Relaxed structures from a DFT study of interstitial H in amorphous In-Ga-Zn oxide (In:Ga:Zn = 3:1:2)

They can include metastable forms and reference structures, such as a clean host or a free molecule. Learned potentials proposed many of the starting structures, and made any amorphous part.

A periodic cell (Ga12HIn36O96Zn24, charge -1), relaxed in r2SCAN:
169
Lattice="12.8635 0 0 0 12.8635 0 0 0 12.8635" pbc="T T T"
In 9.903 7.761 0.022
Ga 12.022 9.924 0.143
O 6.489 1.456 0.213
O 10.134 9.775 0.172
In 3.727 12.237 0.228
Zn 3.15 5.763 0.255
O 6.112 8.773 0.342
O 12.036 7.972 0.366
Zn 4.166 8.803 0.379
O 11.101 3.431 0.491
In 12.849 4.646 0.478
Zn 8.307 0.999 0.745
H 9.317 2.196 0.749
O 1.461 3.268 0.759
O 4.389 4.113 0.768
O 1.298 6.375 0.814
O 3.016 10.323 0.939
O 3.549 1.278 0.996
In 6.344 6.699 1.213
In 6.986 10.614 1.152
O 7.678 4.052 1.329
O 4.205 7.057 1.264
O 8.602 12.03 1.298
In 9.652 4.739 1.373
O 8.515 6.882 1.441
O 0.219 0.643 1.576
O 5.378 11.909 1.553
Zn 11.665 2.071 1.717
O 12.851 10.495 1.706
Zn 1.876 1.804 1.943
In 5.54 1.071 2.06
O 11.553 5.52 2.07
Ga 1.718 10.202 2.248
In 12.656 7.345 2.277
Ga 4.408 4.259 2.585
O 10.463 0.812 2.715
O 7.786 9.498 2.689
O 5.919 5.392 2.92
Ga 8.832 7.999 2.918
O 10.661 8.164 2.858
O 1.722 8.501 3.002
Ga 9.319 12.19 2.951
O 2.97 5.158 3.232
In 3.42 7.205 3.202
In 12.479 12.302 3.247
O 7.317 1.444 3.265
O 4.923 2.66 3.307
In 7.39 3.55 3.327
O 9.527 3.903 3.44
O 12.173 2.959 3.459
O 1.649 11.585 3.499
O 2.107 2.083 3.795
O 10.743 11.333 3.778
O 5.118 7.879 4.093
In 11.442 4.937 4.199
O 0.155 6.583 4.188
Zn 10.972 9.463 4.202
O 8.042 11.853 4.262
In 10.429 2.044 4.412
O 8.026 7.279 4.369
Zn 7.438 9.992 4.538
Zn 1.691 5.314 4.637
Zn 3.755 1.912 4.7
Ga 0.624 2.338 4.79
In 6.34 6.203 4.914
O 12.451 0.721 4.994
Zn 7.478 0.653 5.061
Ga 2.533 11.596 5.098
O 3.958 12.774 5.068
O 6.725 4.11 5.206
In 1.144 8.248 5.281
O 9.316 9.624 5.314
O 12.543 9.645 5.285
O 0.44 4.192 5.448
O 2.734 6.872 5.401
O 10.419 6.184 5.609
O 2.777 9.793 5.605
O 9.36 0.855 5.741
Zn 9.578 11.623 5.719
O 10.718 3.425 5.997
In 4.505 8.624 5.96
O 6.262 9.697 6.012
In 8.975 7.817 6.218
O 4.29 2.461 6.522
O 1.25 2.01 6.649
O 7.893 6.069 6.731
O 5.228 6.697 6.688
O 6.561 0.864 6.829
O 1.744 11.95 6.75
In 6.305 3.122 6.944
Zn 11.73 6.724 6.853
In 4.481 0.237 7.048
In 9.477 4.79 7.122
Zn 11.835 9.827 7.056
In 0.013 0.198 7.151
Zn 3.286 6.346 7.25
O 0.589 7.348 7.2
O 11.167 11.658 7.168
In 12.471 3.567 7.293
O 8.368 11.424 7.424
Zn 9.861 1.747 7.459
O 10.619 8.338 7.536
O 8.403 3.082 7.732
O 3.383 8.394 7.917
In 2.406 10.318 7.911
O 4.517 11.159 7.875
O 11.727 1.73 8.036
In 2.683 2.842 7.96
In 6.746 10.133 7.957
O 11.379 5.192 8.082
In 6.619 6.454 8.305
O 7.804 8.366 8.265
Ga 7.482 0.208 8.399
O 3.188 4.847 8.424
Ga 9.882 11.697 8.512
O 0.358 9.796 8.567
O 6.167 4.306 8.68
O 3.522 1.017 8.765
O 9.26 0.515 8.888
Ga 0.253 7.963 8.919
O 0.884 3.583 8.967
O 9.074 5.991 9.357
In 9.663 8.258 9.427
O 6.618 11.698 9.362
O 0.306 12.669 9.38
Zn 7.6 3.134 9.542
O 6.696 1.397 9.646
Ga 4.771 11.207 9.824
O 5.279 6.594 9.861
O 1.629 7.161 9.861
O 10.262 10.534 9.895
O 2.851 10.949 9.936
In 12.714 1.989 10.026
Zn 4.576 4.758 10.005
Zn 1.614 5.107 9.962
O 11.633 7.515 10.003
In 3.778 7.982 9.963
Zn 2.146 0.038 10.141
O 5.379 9.451 10.075
Zn 12.419 10.957 10.134
Zn 4.824 1.426 10.161
O 10.941 3.289 10.211
In 11.105 5.363 10.226
O 1.92 1.857 10.831
O 4.845 3.069 11.103
In 8.104 5.8 11.189
O 8.481 8.036 11.223
O 4.797 12.499 11.235
O 8.137 3.606 11.3
Zn 6.843 9.155 11.341
Zn 6.911 12.861 11.305
O 2.973 5.002 11.358
O 0.041 5.392 11.358
O 0.294 9.534 11.481
O 8.861 0.485 11.641
In 9.995 2.321 11.749
Zn 2.067 10.267 11.663
In 0.769 7.414 11.84
O 2.918 8.45 11.8
O 11.993 1.381 11.867
O 7.445 10.949 11.947
In 9.556 11.418 11.91
O 11.741 11.613 12.124
In 3.009 2.959 12.245
O 9.981 5.773 12.212
O 1.756 12.205 12.163
O 6.394 5.687 12.273
Ga 0.1 0.059 12.646
In 6.338 3.541 12.608

A periodic cell (Ga12HIn36O96Zn24, charge -1), relaxed in HSE06:
169
Lattice="12.8635 0 0 0 12.8635 0 0 0 12.8635" pbc="T T T"
In 9.897 7.768 0.04
Ga 12.028 9.92 0.147
O 6.496 1.484 0.224
O 10.145 9.775 0.163
In 3.732 12.243 0.226
Zn 3.144 5.758 0.264
O 6.108 8.788 0.349
O 12.029 7.969 0.374
Zn 4.159 8.807 0.385
O 11.118 3.429 0.495
In 12.851 4.644 0.464
Zn 8.309 0.987 0.728
H 9.335 2.196 0.727
O 1.471 3.286 0.751
O 4.399 4.119 0.766
O 1.284 6.376 0.799
O 3.548 1.276 0.985
O 3.029 10.338 0.952
In 6.339 6.714 1.2
In 6.983 10.626 1.156
O 7.699 4.051 1.332
O 4.207 7.061 1.272
O 8.598 12.028 1.312
In 9.667 4.726 1.372
O 8.495 6.91 1.44
O 5.389 11.935 1.539
O 0.213 0.639 1.579
Zn 11.659 2.067 1.73
O 0.004 10.495 1.697
Zn 1.879 1.819 1.936
In 5.542 1.093 2.046
O 11.556 5.508 2.07
Ga 1.724 10.195 2.25
In 12.641 7.33 2.27
Ga 4.424 4.27 2.579
O 10.441 0.828 2.724
O 7.757 9.504 2.695
O 5.932 5.403 2.908
Ga 8.813 8.011 2.921
O 10.643 8.162 2.853
O 1.728 8.493 2.999
Ga 9.332 12.191 2.952
O 2.991 5.169 3.235
In 3.414 7.208 3.203
O 7.289 1.47 3.283
O 4.898 2.659 3.291
In 7.409 3.562 3.325
In 12.498 12.307 3.252
O 9.534 3.904 3.443
O 12.167 2.959 3.473
O 1.641 11.562 3.516
O 2.093 2.084 3.795
O 10.765 11.34 3.758
O 5.094 7.872 4.111
In 11.45 4.933 4.195
O 0.157 6.575 4.168
Zn 10.971 9.469 4.188
O 8.064 11.858 4.267
In 10.432 2.047 4.414
O 8.015 7.285 4.377
Zn 1.687 5.309 4.624
Zn 7.436 10.005 4.551
Zn 3.747 1.902 4.691
Ga 0.62 2.336 4.796
In 6.332 6.215 4.899
O 12.458 0.718 4.991
Zn 7.491 0.657 5.058
Ga 2.52 11.581 5.116
O 3.929 12.771 5.1
O 6.725 4.131 5.194
In 1.139 8.226 5.286
O 9.313 9.614 5.307
O 12.531 9.597 5.292
O 2.72 6.861 5.41
O 0.438 4.186 5.456
O 10.427 6.168 5.601
O 2.773 9.78 5.617
O 9.369 0.86 5.735
Zn 9.586 11.62 5.72
O 10.723 3.412 5.999
In 4.5 8.629 5.967
O 6.242 9.711 6.026
In 8.989 7.805 6.205
O 4.295 2.467 6.513
O 1.246 2.006 6.653
O 5.239 6.707 6.677
O 6.554 0.876 6.83
O 7.916 6.077 6.752
O 1.7 11.915 6.75
In 6.3 3.139 6.924
Zn 11.708 6.714 6.886
In 4.486 0.251 7.056
In 9.476 4.773 7.087
Zn 11.841 9.815 7.063
In 0.007 0.199 7.157
O 0.569 7.351 7.204
O 11.168 11.65 7.173
In 12.47 3.56 7.296
Zn 3.303 6.346 7.252
O 8.367 11.418 7.421
Zn 9.86 1.75 7.456
O 10.595 8.332 7.539
O 8.395 3.089 7.717
In 2.681 2.842 7.944
O 3.386 8.405 7.928
In 2.404 10.321 7.92
O 4.496 11.185 7.881
O 11.732 1.731 8.039
In 6.764 10.128 7.954
O 11.353 5.164 8.079
In 6.612 6.454 8.294
O 7.791 8.36 8.281
Ga 7.475 0.211 8.387
O 3.184 4.832 8.411
Ga 9.876 11.697 8.507
O 0.363 9.788 8.574
O 6.168 4.309 8.655
O 3.532 1.045 8.758
O 9.247 0.511 8.867
Ga 0.261 7.961 8.925
O 0.886 3.574 8.96
O 6.614 11.691 9.34
O 9.088 5.996 9.399
In 9.651 8.22 9.427
O 0.307 12.679 9.379
Zn 7.586 3.134 9.534
O 6.7 1.384 9.652
O 5.262 6.594 9.832
Ga 4.766 11.205 9.816
O 1.629 7.161 9.872
O 10.262 10.551 9.893
O 2.848 10.951 9.933
In 12.724 1.988 10.029
Zn 4.567 4.758 9.997
Zn 1.613 5.102 9.966
O 11.629 7.502 9.979
In 3.787 7.994 9.965
Zn 2.143 0.042 10.147
O 5.379 9.458 10.082
Zn 12.41 10.957 10.133
Zn 4.828 1.429 10.172
O 10.96 3.288 10.236
In 11.101 5.356 10.222
O 1.924 1.86 10.841
O 4.852 3.078 11.109
In 8.129 5.795 11.217
O 8.494 8.038 11.232
O 4.794 12.492 11.229
O 8.136 3.611 11.292
Zn 6.932 12.843 11.277
O 2.966 4.992 11.362
O 0.027 5.402 11.357
Zn 6.849 9.16 11.352
O 0.295 9.518 11.491
O 8.885 0.47 11.64
Zn 2.063 10.263 11.656
In 10.01 2.312 11.752
In 0.758 7.411 11.838
O 2.928 8.456 11.791
O 12 1.367 11.857
In 9.569 11.406 11.902
O 7.461 10.952 11.956
O 11.751 11.604 12.122
In 3.015 2.965 12.241
O 9.985 5.781 12.242
O 1.762 12.2 12.17
O 6.415 5.693 12.277
Ga 0.104 0.052 12.648
In 6.349 3.554 12.609

A periodic cell (Ga12HIn36O96Zn24, charge -1), relaxed in r2SCAN:
169
Lattice="12.8635 0 0 0 12.8635 0 0 0 12.8635" pbc="T T T"
In 9.93 7.791 -0.001
Zn 3.159 5.81 0.201
O 10.147 9.799 0.234
Ga 12.033 9.957 0.199
In 3.719 12.264 0.207
O 6.477 1.428 0.277
Zn 4.163 8.82 0.331
O 6.111 8.845 0.312
In 12.809 4.591 0.433
O 12.055 7.989 0.381
O 10.947 3.344 0.514
O 1.409 3.199 0.707
O 4.385 4.155 0.685
O 1.297 6.329 0.795
O 2.998 10.32 0.887
O 3.548 1.297 1.015
Zn 8.355 1.361 1.198
O 7.958 3.51 1.231
In 6.974 10.651 1.165
In 6.383 6.898 1.252
O 4.223 7.081 1.272
O 8.566 12.027 1.34
In 9.643 4.79 1.386
O 8.583 6.836 1.457
O 5.33 11.862 1.539
O 0.204 0.62 1.637
Zn 11.686 2.042 1.73
O 0.055 10.482 1.767
Zn 1.889 1.817 1.962
O 11.597 5.477 2.018
In 5.523 1.019 2.143
In 12.692 7.307 2.265
Ga 1.799 10.177 2.28
O 10.1 1.06 2.506
Ga 4.514 4.384 2.474
O 7.725 9.376 2.624
O 6.122 5.398 2.813
Ga 8.895 7.971 2.932
O 10.71 8.171 2.87
O 1.739 8.47 3.008
Ga 9.307 12.25 2.963
O 7.453 1.459 3.146
O 5.087 2.834 3.2
O 3.058 5.147 3.242
In 3.415 7.202 3.212
In 7.396 3.553 3.309
In 12.665 12.196 3.311
O 12.182 2.921 3.452
O 9.516 4.027 3.456
O 1.807 11.52 3.589
O 10.789 11.455 3.693
O 2.176 1.977 3.831
O 5.14 7.791 4.106
In 11.475 4.917 4.187
O 0.197 6.517 4.164
Zn 10.959 9.557 4.152
O 8.03 11.817 4.241
O 5.188 0.42 4.259
H 4.824 12.389 4.277
In 10.383 2.041 4.372
O 8.037 7.321 4.387
Zn 7.439 9.934 4.468
Zn 3.912 2.105 4.59
Zn 1.748 5.266 4.646
Ga 0.658 2.276 4.798
O 12.415 0.704 4.944
In 6.393 6.175 4.929
Zn 7.291 0.585 4.981
O 6.767 4.092 5.218
O 12.524 9.617 5.246
In 1.127 8.205 5.296
O 9.318 9.657 5.269
Ga 2.593 11.544 5.3
O 0.508 4.12 5.445
O 2.738 6.827 5.423
O 10.428 6.202 5.563
O 9.267 0.877 5.698
O 2.756 9.677 5.684
Zn 9.489 11.651 5.751
O 10.748 3.444 5.907
O 6.191 9.761 5.904
In 4.507 8.559 5.982
In 9.003 7.848 6.219
O 4.261 2.479 6.442
O 1.223 1.909 6.665
O 7.918 6.084 6.714
O 5.267 6.671 6.713
In 4.354 0.088 6.834
O 1.453 11.681 6.777
O 6.48 0.813 6.917
In 6.28 3.048 6.924
Zn 11.691 6.73 6.855
In 9.452 4.741 6.992
Zn 11.876 9.861 7.038
In 12.808 0.166 7.167
O 0.559 7.324 7.203
O 11.099 11.654 7.17
In 12.438 3.551 7.271
Zn 3.317 6.295 7.268
O 8.352 11.43 7.435
Zn 9.787 1.654 7.471
O 10.616 8.37 7.538
O 8.404 3.051 7.714
In 2.684 2.771 7.942
In 6.696 10.159 7.85
O 4.489 11.03 7.914
O 11.662 1.721 8.003
O 11.305 5.179 8.037
O 3.404 8.292 7.988
In 2.388 10.212 7.983
O 7.772 8.407 8.225
In 6.681 6.426 8.329
O 3.202 4.785 8.421
Ga 7.415 0.165 8.49
O 6.166 4.254 8.644
O 0.321 9.754 8.608
Ga 9.848 11.661 8.558
O 3.58 0.947 8.655
O 0.873 3.579 8.912
Ga 0.218 7.931 8.924
O 9.218 0.473 8.988
O 8.989 6.063 9.364
In 9.636 8.335 9.43
O 6.586 11.597 9.35
O 0.268 12.676 9.416
Zn 7.582 3.11 9.524
O 6.754 1.334 9.826
Zn 1.598 5.082 9.942
O 5.369 6.527 9.934
O 1.587 7.124 9.868
O 10.288 10.522 9.925
Ga 4.765 11.181 9.853
In 12.757 1.977 9.986
Zn 4.582 4.698 9.961
O 11.591 7.516 10.01
In 3.818 7.897 10.024
O 2.818 10.944 9.971
Zn 2.15 0.012 10.124
Zn 4.811 1.389 10.097
O 11.005 3.329 10.13
Zn 12.368 10.938 10.147
In 11.064 5.404 10.181
O 5.287 9.438 10.28
O 2.021 1.883 10.703
O 4.869 3.036 11.082
In 8.075 5.85 11.204
O 8.473 8.1 11.247
O 4.763 12.514 11.229
O 8.15 3.645 11.255
O 2.97 4.993 11.324
O 0.001 5.372 11.348
Zn 6.902 9.304 11.322
O 0.264 9.58 11.517
Zn 6.906 0.201 11.584
In 10.049 2.434 11.656
Zn 2.056 10.261 11.687
In 0.748 7.407 11.841
O 2.865 8.378 11.82
O 12.085 1.468 11.869
O 7.488 11.116 11.951
O 8.968 0.781 12.139
In 3.021 2.954 12.222
O 9.984 5.794 12.193
In 9.554 11.61 12.215
O 11.71 11.678 12.244
O 1.746 12.247 12.172
O 6.525 5.643 12.478
In 6.359 3.501 12.599
Ga 0.112 0.105 12.67

A periodic cell (Ga12HIn36O96Zn24, charge -1), relaxed in HSE06:
169
Lattice="12.8635 0 0 0 12.8635 0 0 0 12.8635" pbc="T T T"
In 9.921 7.796 0.012
Zn 3.14 5.805 0.205
O 10.148 9.797 0.244
Ga 12.03 9.957 0.204
In 3.714 12.268 0.204
O 6.481 1.452 0.283
Zn 4.16 8.817 0.33
O 6.117 8.843 0.329
In 12.806 4.594 0.42
O 12.046 7.99 0.382
O 10.952 3.343 0.518
O 1.415 3.223 0.702
O 4.392 4.161 0.678
O 1.275 6.337 0.777
O 3.013 10.328 0.899
O 3.546 1.293 1.007
Zn 8.348 1.389 1.221
O 7.951 3.545 1.236
In 6.376 6.88 1.222
In 6.96 10.651 1.182
O 4.225 7.078 1.272
In 9.65 4.791 1.39
O 8.549 12.026 1.377
O 8.567 6.849 1.457
O 5.337 11.885 1.515
O 0.198 0.623 1.634
Zn 11.678 2.042 1.745
O 0.07 10.483 1.76
Zn 1.89 1.832 1.953
O 11.6 5.462 2.018
In 5.517 1.035 2.131
In 12.678 7.294 2.255
Ga 1.805 10.17 2.282
O 10.088 1.067 2.522
Ga 4.516 4.396 2.465
O 7.718 9.394 2.641
O 6.117 5.414 2.807
Ga 8.874 7.979 2.933
O 10.691 8.162 2.866
O 1.749 8.463 3.003
Ga 9.318 12.256 2.982
O 7.44 1.487 3.149
O 5.083 2.845 3.184
O 3.064 5.162 3.231
In 3.418 7.205 3.21
In 7.387 3.573 3.305
In 12.68 12.201 3.304
O 12.163 2.918 3.468
O 9.509 4.028 3.454
O 1.804 11.505 3.598
O 10.811 11.452 3.666
O 2.17 2.002 3.825
O 0.191 6.514 4.145
O 5.121 7.789 4.122
Zn 10.962 9.556 4.143
O 5.183 0.428 4.23
In 11.477 4.913 4.187
O 8.048 11.825 4.259
H 4.8 12.412 4.275
In 10.364 2.062 4.369
O 8.031 7.319 4.393
Zn 7.443 9.944 4.489
Zn 3.916 2.098 4.578
Zn 1.737 5.267 4.628
Ga 0.654 2.272 4.797
O 12.441 0.689 4.937
In 6.386 6.189 4.924
Zn 7.292 0.591 4.978
O 6.757 4.114 5.21
In 1.129 8.19 5.297
O 9.32 9.643 5.269
O 12.518 9.574 5.253
Ga 2.589 11.54 5.309
O 0.502 4.115 5.445
O 2.729 6.819 5.422
O 10.431 6.181 5.558
O 9.275 0.887 5.685
O 2.756 9.673 5.689
Zn 9.496 11.649 5.756
O 10.747 3.436 5.91
O 6.185 9.752 5.924
In 4.501 8.566 5.985
In 9.016 7.831 6.207
O 4.27 2.496 6.43
O 1.219 1.911 6.661
O 7.936 6.087 6.736
O 5.274 6.685 6.704
In 4.353 0.088 6.849
O 1.453 11.681 6.784
O 6.474 0.824 6.923
In 6.278 3.064 6.914
Zn 11.678 6.713 6.874
In 9.455 4.73 6.979
Zn 11.872 9.846 7.041
In 12.811 0.163 7.162
O 0.553 7.308 7.194
O 11.104 11.65 7.16
In 12.441 3.537 7.269
Zn 3.325 6.302 7.269
O 8.351 11.425 7.429
Zn 9.789 1.653 7.467
O 10.604 8.348 7.528
O 8.401 3.055 7.703
In 2.687 2.776 7.909
In 6.715 10.152 7.851
O 4.486 11.042 7.927
O 11.672 1.714 8
O 11.3 5.149 8.031
O 3.405 8.306 7.996
In 2.396 10.223 7.985
O 7.766 8.4 8.243
In 6.671 6.433 8.319
O 3.197 4.773 8.403
Ga 7.41 0.16 8.49
Ga 9.847 11.651 8.545
O 3.585 0.978 8.646
O 6.174 4.26 8.629
O 0.341 9.735 8.594
O 0.88 3.557 8.905
Ga 0.238 7.918 8.912
O 9.213 0.458 8.969
O 6.59 11.583 9.339
O 9.024 6.066 9.395
In 9.645 8.319 9.426
O 0.265 12.672 9.413
Zn 7.575 3.107 9.52
O 6.758 1.321 9.834
Zn 1.598 5.071 9.942
O 5.338 6.533 9.893
O 1.588 7.118 9.876
O 10.32 10.477 9.857
Ga 4.769 11.175 9.857
In 12.766 1.968 9.985
Zn 4.572 4.701 9.95
O 11.604 7.499 9.981
In 3.821 7.918 10.024
O 2.818 10.942 9.97
Zn 2.14 0.004 10.137
Zn 4.812 1.389 10.104
O 11.022 3.328 10.15
Zn 12.357 10.911 10.119
In 11.07 5.398 10.169
O 5.285 9.445 10.316
O 2.014 1.865 10.734
O 4.872 3.042 11.083
In 8.114 5.84 11.218
O 8.493 8.099 11.25
O 4.754 12.511 11.228
O 8.159 3.642 11.252
O 2.961 4.976 11.327
O 12.851 5.378 11.348
Zn 6.92 9.312 11.341
O 0.252 9.579 11.521
Zn 6.912 0.209 11.601
In 10.068 2.435 11.664
Zn 2.048 10.254 11.684
In 0.73 7.407 11.831
O 2.863 8.378 11.813
O 12.088 1.456 11.856
O 7.507 11.128 11.98
O 8.989 0.799 12.18
In 3.022 2.959 12.217
O 9.993 5.8 12.222
O 1.739 12.231 12.187
In 9.55 11.637 12.318
O 11.689 11.681 12.273
O 6.537 5.646 12.448
In 6.363 3.511 12.588
Ga 0.107 0.099 12.669

A periodic cell (Ga12In36O96Zn24), relaxed in r2SCAN:
168
Lattice="12.8635 0 0 0 12.8635 0 0 0 12.8635" pbc="T T T"
Ga 12.005 9.954 0.124
Zn 3.146 5.813 0.231
O 10.124 9.806 0.228
In 3.686 12.275 0.186
O 6.428 1.432 0.3
O 12.025 7.99 0.344
Zn 4.166 8.812 0.31
O 6.114 8.855 0.314
In 12.773 4.603 0.402
O 10.917 3.353 0.5
O 1.398 3.24 0.667
O 4.389 4.137 0.683
O 1.268 6.349 0.775
O 2.978 10.318 0.82
O 3.502 1.297 1.012
Zn 8.294 1.366 1.195
In 6.932 10.663 1.182
O 7.922 3.482 1.273
In 6.385 6.904 1.279
O 4.226 7.097 1.274
In 9.601 4.788 1.389
O 8.498 12.056 1.377
O 0.177 0.698 1.537
O 8.608 6.861 1.493
O 5.276 11.874 1.558
Zn 11.604 2.058 1.736
O 0.021 10.489 1.677
Zn 1.875 1.9 1.956
O 11.573 5.453 2.037
In 5.42 1.012 2.143
In 12.677 7.297 2.234
Ga 1.756 10.134 2.174
O 9.984 1.102 2.504
Ga 4.494 4.353 2.476
O 7.791 9.431 2.622
O 6.092 5.389 2.836
Ga 8.957 8.022 2.938
O 10.785 8.215 2.968
O 1.713 8.463 2.984
Ga 9.205 12.297 3.018
O 3.007 5.161 3.115
In 12.591 12.269 3.109
O 7.288 1.371 3.211
O 5.037 2.796 3.232
In 3.408 7.203 3.212
In 7.319 3.497 3.329
O 12.097 2.803 3.503
O 9.451 4.032 3.471
O 1.716 11.482 3.475
O 10.763 11.498 3.591
O 2.182 2.157 3.807
O 0.207 6.48 4.128
O 5.121 7.811 4.116
In 11.47 4.897 4.201
Zn 11.036 9.677 4.162
O 7.973 11.825 4.321
In 10.213 2.125 4.361
O 8.024 7.433 4.388
Zn 7.467 9.91 4.481
Zn 1.778 5.122 4.561
Zn 3.887 2.037 4.669
Ga 0.651 2.208 4.793
O 4.866 0.303 4.856
O 12.677 0.497 4.932
In 6.424 6.197 4.925
Zn 6.88 0.42 4.963
O 6.776 4.108 5.231
Ga 1.55 10.938 5.19
In 1.11 7.984 5.324
O 9.429 9.72 5.3
O 12.79 9.816 5.253
O 0.458 4.1 5.384
O 2.759 6.665 5.405
O 10.428 6.223 5.541
O 9.386 0.856 5.733
O 2.631 9.518 5.698
Zn 9.459 11.724 5.785
O 10.729 3.473 5.907
O 6.261 9.699 5.95
In 4.529 8.579 5.994
In 9.025 7.887 6.208
O 4.254 2.559 6.53
O 1.241 1.958 6.674
O 7.937 6.116 6.689
O 5.303 6.679 6.71
O 1.763 11.867 6.736
In 4.469 0.171 6.899
In 6.301 3.075 6.947
Zn 11.653 6.7 6.889
O 6.565 0.879 7.014
In 9.439 4.751 6.997
Zn 11.846 9.865 7.049
In 0.03 0.186 7.17
In 12.448 3.572 7.242
Zn 3.403 6.226 7.224
O 0.536 7.273 7.208
O 11.187 11.677 7.175
Zn 9.825 1.668 7.48
O 10.666 8.377 7.507
O 8.404 11.449 7.485
O 8.432 3.059 7.739
O 4.505 11.109 7.817
In 6.751 10.171 7.878
O 11.707 1.736 7.992
In 2.691 2.798 8.001
O 11.289 5.168 8.04
O 3.465 8.312 7.962
In 2.482 10.242 7.958
O 7.841 8.422 8.21
In 6.724 6.449 8.327
Ga 7.485 0.202 8.542
O 3.229 4.816 8.473
O 0.402 9.774 8.517
Ga 9.923 11.69 8.563
O 3.591 0.938 8.679
O 6.207 4.291 8.662
O 0.869 3.64 8.892
Ga 0.251 7.962 8.908
O 9.291 0.489 9.035
O 6.58 11.638 9.331
O 8.991 6.079 9.358
In 9.668 8.361 9.423
O 0.312 12.67 9.372
Zn 7.608 3.132 9.537
O 1.611 7.157 9.849
Ga 4.787 11.213 9.834
O 6.796 1.35 9.884
In 12.751 2.025 9.947
Zn 1.623 5.121 9.93
O 10.369 10.478 9.857
O 2.865 10.956 9.942
Zn 4.621 4.732 9.976
O 5.436 6.554 9.958
O 11.615 7.532 9.976
In 3.856 7.898 9.999
Zn 2.172 0.042 10.1
Zn 4.85 1.402 10.103
O 10.979 3.349 10.111
Zn 12.396 10.943 10.093
In 11.056 5.418 10.173
O 5.34 9.457 10.181
O 2.017 1.93 10.648
O 4.865 3.054 11.073
In 8.053 5.864 11.19
O 8.466 8.113 11.227
O 4.765 12.524 11.231
O 8.142 3.661 11.282
O 2.981 5.036 11.334
O 12.86 5.389 11.325
Zn 6.904 9.324 11.319
O 0.269 9.587 11.464
Zn 6.894 0.213 11.616
In 10.033 2.434 11.629
Zn 2.067 10.261 11.639
O 12.061 1.482 11.8
In 0.749 7.413 11.815
O 2.892 8.393 11.781
O 7.475 11.131 11.966
O 1.731 12.262 12.111
O 8.95 0.801 12.168
In 3.007 2.991 12.187
O 9.965 5.798 12.193
O 11.681 11.692 12.207
In 9.528 11.647 12.3
O 6.55 5.648 12.519
Ga 0.094 0.126 12.588
In 6.347 3.505 12.607
In 9.901 7.797 12.832
